Relaxed surfaces of PtS (P42/m)

Miller indices refer to the conventional cell with roughly a = 6.5 Å, c = 6.6 Å. A slab's termination, or an adsorbate's site, needn't be the most stable one. Unless it was free, the lattice is the bulk crystal's, which may come from another functional.

A (121) slab (24 Pt and 24 S atoms), relaxed in r2SCAN+rVV10:
48
Lattice="9.209 0 0 0.2451 11.2259 0 0 0 21.6967" pbc="T T F"
S 5.096 8.11 7.162
S 8.955 2.717 7.355
S 2.634 10.224 7.668
Pt 1.165 0.969 7.821
Pt 3.635 6.6 7.979
S 6.905 5.248 8.099
Pt 7.143 7.588 8.127
Pt 6.957 1.992 8.232
Pt 4.951 10.186 8.169
Pt 9.206 4.83 8.321
S 7.297 9.916 8.276
S 2.286 4.773 8.665
Pt 1.49 8.55 8.762
Pt 3.514 2.843 9.004
S 5.005 1.094 9.095
S 9.057 6.968 9.256
S 0.369 0.601 9.863
S 4.47 6.478 10.046
Pt 5.999 4.765 10.232
S 7.18 2.779 10.315
Pt 8.241 10.239 10.393
S 2.432 8.998 10.729
Pt 2.364 0.049 10.848
Pt 0.216 2.715 10.838
Pt 2.486 5.662 10.848
Pt 4.756 8.609 10.859
S 2.541 2.325 10.967
Pt 5.94 1.085 11.304
S 7.001 8.545 11.382
Pt 8.183 6.558 11.465
S 0.502 4.845 11.65
S 4.603 10.723 11.833
S 5.124 4.356 12.441
S 9.176 10.23 12.602
Pt 1.458 8.481 12.693
Pt 3.482 2.773 12.934
S 2.686 6.551 13.031
S 6.884 1.408 13.421
Pt 4.976 6.494 13.376
Pt 9.23 1.138 13.528
Pt 7.224 9.331 13.465
Pt 7.038 3.736 13.57
S 7.276 6.075 13.598
Pt 1.337 4.724 13.718
Pt 3.807 10.355 13.876
S 2.338 1.1 14.029
S 5.226 8.607 14.342
S 9.085 3.213 14.535

A (121) slab with O added as an adsorbate (1 O, 24 Pt and 24 S atoms), relaxed in r2SCAN+rVV10 with the first 27 atoms held:
49
Lattice="9.209 0 0 0.2451 11.2259 0 0 0 21.6967" pbc="T T F"
S 5.096 8.11 5.912
S 8.955 2.717 6.105
S 2.634 10.224 6.418
Pt 1.165 0.969 6.571
Pt 3.635 6.6 6.729
S 6.905 5.248 6.849
Pt 7.143 7.588 6.877
Pt 4.951 10.186 6.919
Pt 6.957 1.992 6.982
S 7.297 9.916 7.026
Pt 9.206 4.83 7.071
S 2.286 4.773 7.415
Pt 1.49 8.55 7.512
S 5.005 1.094 7.845
Pt 3.514 2.843 7.754
S 9.057 6.968 8.006
S 0.369 0.601 8.613
S 4.47 6.478 8.796
Pt 5.999 4.765 8.982
S 7.18 2.779 9.065
Pt 8.241 10.239 9.143
S 2.432 8.998 9.479
Pt 2.364 0.049 9.598
Pt 0.216 2.715 9.588
Pt 2.486 5.662 9.598
Pt 4.756 8.609 9.609
S 2.541 2.325 9.717
Pt 5.941 1.09 10.061
Pt 8.188 6.54 10.214
S 7.016 8.526 10.18
S 0.506 4.841 10.402
S 4.59 10.721 10.581
S 5.12 4.377 11.201
S 9.175 10.292 11.347
Pt 1.447 8.513 11.458
Pt 3.48 2.815 11.679
S 2.685 6.59 11.768
S 6.973 1.401 12.126
Pt 4.979 6.54 12.114
Pt 7.1 9.608 12.148
Pt 0.064 1.213 12.233
S 7.271 6.076 12.345
Pt 6.991 3.73 12.403
Pt 1.32 4.784 12.48
Pt 3.74 10.386 12.608
S 2.353 1.157 12.791
S 5.178 8.668 13.061
O 6.494 0.335 13.165
S 9.094 3.26 13.315

A (121) slab with O added as an adsorbate (1 O, 24 Pt and 24 S atoms), relaxed in r2SCAN+rVV10 with the first 27 atoms held:
49
Lattice="9.209 0 0 0.2451 11.2259 0 0 0 21.6967" pbc="T T F"
S 5.096 8.11 5.912
S 8.955 2.717 6.105
S 2.634 10.224 6.418
Pt 1.165 0.969 6.571
Pt 3.635 6.6 6.729
S 6.905 5.248 6.849
Pt 7.143 7.588 6.877
Pt 4.951 10.186 6.919
Pt 6.957 1.992 6.982
S 7.297 9.916 7.026
Pt 9.206 4.83 7.071
S 2.286 4.773 7.415
Pt 1.49 8.55 7.512
S 5.005 1.094 7.845
Pt 3.514 2.843 7.754
S 9.057 6.968 8.006
S 0.369 0.601 8.613
S 4.47 6.478 8.796
Pt 5.999 4.765 8.982
S 7.18 2.779 9.065
Pt 8.241 10.239 9.143
S 2.432 8.998 9.479
Pt 2.364 0.049 9.598
Pt 0.216 2.715 9.588
Pt 2.486 5.662 9.598
Pt 4.756 8.609 9.609
S 2.541 2.325 9.717
Pt 5.941 1.085 10.052
S 6.999 8.55 10.145
Pt 8.173 6.552 10.217
S 0.504 4.842 10.411
S 4.602 10.724 10.58
S 5.123 4.357 11.191
S 9.179 10.234 11.345
Pt 1.441 8.47 11.438
Pt 3.475 2.779 11.69
S 2.677 6.549 11.782
Pt 4.995 6.515 12.141
S 6.878 1.385 12.179
Pt 7.228 9.359 12.218
Pt 9.231 1.134 12.278
Pt 7.052 3.738 12.334
S 7.247 6.028 12.307
Pt 1.335 4.727 12.483
Pt 3.809 10.364 12.623
S 2.333 1.104 12.771
S 5.227 8.627 13.102
S 9.09 3.202 13.299
O 8.064 6.677 13.376

A (121) slab with O added as an adsorbate (1 O, 24 Pt and 24 S atoms), relaxed in r2SCAN+rVV10 with the first 27 atoms held:
49
Lattice="9.209 0 0 0.2451 11.2259 0 0 0 21.6967" pbc="T T F"
S 5.096 8.11 5.912
S 8.955 2.717 6.105
S 2.634 10.224 6.418
Pt 1.165 0.969 6.571
Pt 3.635 6.6 6.729
S 6.905 5.248 6.849
Pt 7.143 7.588 6.877
Pt 4.951 10.186 6.919
Pt 6.957 1.992 6.982
S 7.297 9.916 7.026
Pt 9.206 4.83 7.071
S 2.286 4.773 7.415
Pt 1.49 8.55 7.512
S 5.005 1.094 7.845
Pt 3.514 2.843 7.754
S 9.057 6.968 8.006
S 0.369 0.601 8.613
S 4.47 6.478 8.796
Pt 5.999 4.765 8.982
S 7.18 2.779 9.065
Pt 8.241 10.239 9.143
S 2.432 8.998 9.479
Pt 2.364 0.049 9.598
Pt 0.216 2.715 9.588
Pt 2.486 5.662 9.598
Pt 4.756 8.609 9.609
S 2.541 2.325 9.717
Pt 5.942 1.086 10.053
S 7.002 8.542 10.132
Pt 8.187 6.554 10.217
S 0.509 4.843 10.405
S 4.602 10.723 10.587
S 5.109 4.358 11.183
S 9.183 10.22 11.349
Pt 1.469 8.482 11.445
Pt 3.475 2.772 11.687
S 2.698 6.56 11.787
Pt 4.984 6.496 12.127
S 6.886 1.399 12.176
Pt 7.225 9.335 12.213
Pt 0.037 1.141 12.296
Pt 7.042 3.74 12.34
S 7.28 6.078 12.356
Pt 1.329 4.708 12.478
Pt 3.818 10.359 12.634
S 2.348 1.105 12.799
S 5.232 8.606 13.091
S 9.071 3.212 13.242
O 0.1 3.278 14.709

A (121) slab with O added as an adsorbate (1 O, 24 Pt and 24 S atoms, net moment 1.9 μB), relaxed in r2SCAN+rVV10 with the first 27 atoms held:
49
Lattice="9.209 0 0 0.2451 11.2259 0 0 0 21.6967" pbc="T T F"
S 5.096 8.11 5.912
S 8.955 2.717 6.105
S 2.634 10.224 6.418
Pt 1.165 0.969 6.571
Pt 3.635 6.6 6.729
S 6.905 5.248 6.849
Pt 7.143 7.588 6.877
Pt 4.951 10.186 6.919
Pt 6.957 1.992 6.982
S 7.297 9.916 7.026
Pt 9.206 4.83 7.071
S 2.286 4.773 7.415
Pt 1.49 8.55 7.512
S 5.005 1.094 7.845
Pt 3.514 2.843 7.754
S 9.057 6.968 8.006
S 0.369 0.601 8.613
S 4.47 6.478 8.796
Pt 5.999 4.765 8.982
S 7.18 2.779 9.065
Pt 8.241 10.239 9.143
S 2.432 8.998 9.479
Pt 2.364 0.049 9.598
Pt 0.216 2.715 9.588
Pt 2.486 5.662 9.598
Pt 4.756 8.609 9.609
S 2.541 2.325 9.717
Pt 5.951 1.083 10.034
S 6.998 8.538 10.128
Pt 8.179 6.55 10.214
S 0.504 4.845 10.412
S 4.633 10.741 10.638
S 5.125 4.329 11.195
S 9.156 10.245 11.367
Pt 1.577 8.567 11.588
Pt 3.481 2.727 11.688
S 2.709 6.522 11.779
Pt 4.986 6.467 12.143
S 6.873 1.4 12.173
Pt 7.178 9.35 12.199
Pt 9.223 1.14 12.282
Pt 7.044 3.726 12.32
S 7.291 6.063 12.352
Pt 1.342 4.725 12.485
Pt 3.627 10.188 12.638
S 2.301 1.081 12.759
S 5.241 8.564 13.115
S 9.084 3.221 13.298
O 2.028 9.293 13.388

A (121) slab with CO added as an adsorbate (1 C, 1 O, 24 Pt and 24 S atoms), relaxed in r2SCAN+rVV10 with the first 27 atoms held:
50
Lattice="9.209 0 0 0.2451 11.2259 0 0 0 21.6967" pbc="T T F"
S 5.096 8.11 5.912
S 8.955 2.717 6.105
S 2.634 10.224 6.418
Pt 1.165 0.969 6.571
Pt 3.635 6.6 6.729
S 6.905 5.248 6.849
Pt 7.143 7.588 6.877
Pt 4.951 10.186 6.919
Pt 6.957 1.992 6.982
S 7.297 9.916 7.026
Pt 9.206 4.83 7.071
S 2.286 4.773 7.415
Pt 1.49 8.55 7.512
S 5.005 1.094 7.845
Pt 3.514 2.843 7.754
S 9.057 6.968 8.006
S 0.369 0.601 8.613
S 4.47 6.478 8.796
Pt 5.999 4.765 8.982
S 7.18 2.779 9.065
Pt 8.241 10.239 9.143
S 2.432 8.998 9.479
Pt 2.364 0.049 9.598
Pt 0.216 2.715 9.588
Pt 2.486 5.662 9.598
Pt 4.756 8.609 9.609
S 2.541 2.325 9.717
Pt 5.944 1.084 10.05
S 7.004 8.542 10.13
Pt 8.186 6.57 10.218
S 0.507 4.837 10.476
S 4.605 10.722 10.581
S 5.126 4.354 11.181
S 9.173 10.25 11.352
Pt 1.452 8.507 11.459
Pt 3.503 2.757 11.666
S 2.689 6.571 11.742
Pt 4.975 6.492 12.125
S 6.882 1.411 12.166
Pt 7.231 9.331 12.215
Pt 9.227 1.145 12.287
Pt 7.043 3.738 12.314
S 7.274 6.079 12.345
Pt 3.811 10.352 12.626
Pt 1.373 4.797 12.671
S 2.342 1.1 12.771
S 5.23 8.605 13.09
S 9.014 3.181 13.386
C 2.135 4.86 14.377
O 2.604 4.908 15.411

A (121) slab (24 Pt and 24 S atoms), relaxed in HSE06+D4 with the first 27 atoms held:
48
Lattice="9.209 0 0 0.2451 11.2259 0 0 0 21.6967" pbc="T T F"
S 5.096 8.11 5.912
S 8.955 2.717 6.105
S 2.634 10.224 6.418
Pt 1.165 0.969 6.571
Pt 3.635 6.6 6.729
S 6.905 5.248 6.849
Pt 7.143 7.588 6.877
Pt 4.951 10.186 6.919
Pt 6.957 1.992 6.982
S 7.297 9.916 7.026
Pt 9.206 4.83 7.071
S 2.286 4.773 7.415
Pt 1.49 8.55 7.512
S 5.005 1.094 7.845
Pt 3.514 2.843 7.754
S 9.057 6.968 8.006
S 0.369 0.601 8.613
S 4.47 6.478 8.796
Pt 5.999 4.765 8.982
S 7.18 2.779 9.065
Pt 8.241 10.239 9.143
S 2.432 8.998 9.479
Pt 2.364 0.049 9.598
Pt 0.216 2.715 9.588
Pt 2.486 5.662 9.598
Pt 4.756 8.609 9.609
S 2.541 2.325 9.717
Pt 5.939 1.097 10.024
S 7.004 8.555 10.112
Pt 8.208 6.584 10.208
S 0.505 4.851 10.385
S 4.606 10.721 10.549
S 5.129 4.369 11.146
S 9.181 10.238 11.31
Pt 1.447 8.482 11.415
Pt 3.523 2.78 11.646
S 2.683 6.559 11.739
S 6.9 1.412 12.125
Pt 4.975 6.496 12.072
Pt 0.029 1.144 12.224
Pt 7.234 9.35 12.179
Pt 7.036 3.739 12.261
S 7.263 6.076 12.303
Pt 1.314 4.759 12.447
Pt 3.851 10.387 12.598
S 2.35 1.12 12.719
S 5.24 8.611 13.033
S 9.076 3.215 13.216

A (121) slab with O added as an adsorbate (1 O, 24 Pt and 24 S atoms), relaxed in HSE06+D4 with the first 27 atoms held:
49
Lattice="9.209 0 0 0.2451 11.2259 0 0 0 21.6967" pbc="T T F"
S 5.096 8.11 5.912
S 8.955 2.717 6.105
S 2.634 10.224 6.418
Pt 1.165 0.969 6.571
Pt 3.635 6.6 6.729
S 6.905 5.248 6.849
Pt 7.143 7.588 6.877
Pt 4.951 10.186 6.919
Pt 6.957 1.992 6.982
S 7.297 9.916 7.026
Pt 9.206 4.83 7.071
S 2.286 4.773 7.415
Pt 1.49 8.55 7.512
S 5.005 1.094 7.845
Pt 3.514 2.843 7.754
S 9.057 6.968 8.006
S 0.369 0.601 8.613
S 4.47 6.478 8.796
Pt 5.999 4.765 8.982
S 7.18 2.779 9.065
Pt 8.241 10.239 9.143
S 2.432 8.998 9.479
Pt 2.364 0.049 9.598
Pt 0.216 2.715 9.588
Pt 2.486 5.662 9.598
Pt 4.756 8.609 9.609
S 2.541 2.325 9.717
Pt 5.944 1.097 10.036
Pt 8.211 6.564 10.205
S 7.017 8.533 10.153
S 0.508 4.846 10.389
S 4.593 10.717 10.547
S 5.123 4.385 11.159
S 9.174 10.289 11.308
Pt 1.424 8.499 11.418
Pt 3.515 2.809 11.642
S 2.676 6.59 11.725
S 6.989 1.393 12.085
Pt 4.973 6.538 12.06
Pt 7.106 9.617 12.11
Pt 0.071 1.191 12.218
Pt 6.988 3.729 12.346
S 7.252 6.07 12.294
Pt 1.296 4.808 12.46
Pt 3.781 10.404 12.578
S 2.367 1.165 12.737
S 5.192 8.665 13.002
O 6.502 0.344 13.121
S 9.081 3.254 13.255

A (121) slab with CO added as an adsorbate (1 C, 1 O, 24 Pt and 24 S atoms), relaxed in HSE06+D4 with the first 27 atoms held:
50
Lattice="9.209 0 0 0.2451 11.2259 0 0 0 21.6967" pbc="T T F"
S 5.096 8.11 5.912
S 8.955 2.717 6.105
S 2.634 10.224 6.418
Pt 1.165 0.969 6.571
Pt 3.635 6.6 6.729
S 6.905 5.248 6.849
Pt 7.143 7.588 6.877
Pt 4.951 10.186 6.919
Pt 6.957 1.992 6.982
S 7.297 9.916 7.026
Pt 9.206 4.83 7.071
S 2.286 4.773 7.415
Pt 1.49 8.55 7.512
S 5.005 1.094 7.845
Pt 3.514 2.843 7.754
S 9.057 6.968 8.006
S 0.369 0.601 8.613
S 4.47 6.478 8.796
Pt 5.999 4.765 8.982
S 7.18 2.779 9.065
Pt 8.241 10.239 9.143
S 2.432 8.998 9.479
Pt 2.364 0.049 9.598
Pt 0.216 2.715 9.588
Pt 2.486 5.662 9.598
Pt 4.756 8.609 9.609
S 2.541 2.325 9.717
Pt 5.944 1.092 10.028
S 7.005 8.55 10.11
Pt 8.208 6.585 10.208
S 0.506 4.841 10.462
S 4.607 10.717 10.558
S 5.141 4.347 11.15
S 9.177 10.239 11.321
Pt 1.438 8.489 11.43
Pt 3.535 2.749 11.64
S 2.682 6.553 11.728
S 6.897 1.397 12.141
Pt 4.978 6.474 12.087
Pt 7.243 9.329 12.184
Pt 0.024 1.109 12.301
Pt 7.049 3.723 12.271
S 7.266 6.063 12.3
Pt 3.858 10.366 12.612
S 2.361 1.103 12.742
Pt 1.343 4.794 12.652
S 5.248 8.591 13.039
S 9.01 3.162 13.346
C 2.069 4.827 14.378
O 2.493 4.85 15.423
